Relaxed crystal structures

SrZnSnSe4 (I222), relaxed in r2SCAN+rVV10:
{"group": "I222", "cell": {"a": 7.708, "b": 7.811, "c": 6.407}, "sites": [["Sr", "2a", 0, 0, 0], ["Zn", "2b", 0.5, 0, 0], ["Sn", "2d", 0, 0.5, 0], ["Se", "8k", 0.1716, 0.3196, 0.2572]]}

LiSnSe2 (Cm), relaxed in r2SCAN+rVV10:
{"group": "Cm", "cell": {"a": 8.601, "b": 9.918, "c": 6.326, "beta": 129.91}, "sites": [["Li", "4b", 0, 0.2468, 0], ["Sn", "2a", 0.0573, 0, 0.5513], ["Sn", "2a", 0.4854, 0, 0.4746], ["Se", "2a", 0.1149, 0, 0.036], ["Se", "2a", 0.4793, 0, 0.8729], ["Se", "4b", 0.1573, 0.2858, 0.5071]]}

Li2SrSnSe4 (I-42m), relaxed in r2SCAN+rVV10:
{"group": "I-42m", "cell": {"a": 7.019, "c": 8.187}, "sites": [["Li", "4d", 0, 0.5, 0.25], ["Sr", "2a", 0, 0, 0], ["Sn", "2b", 0, 0, 0.5], ["Se", "8i", 0.2088, 0.2088, 0.3242]]}
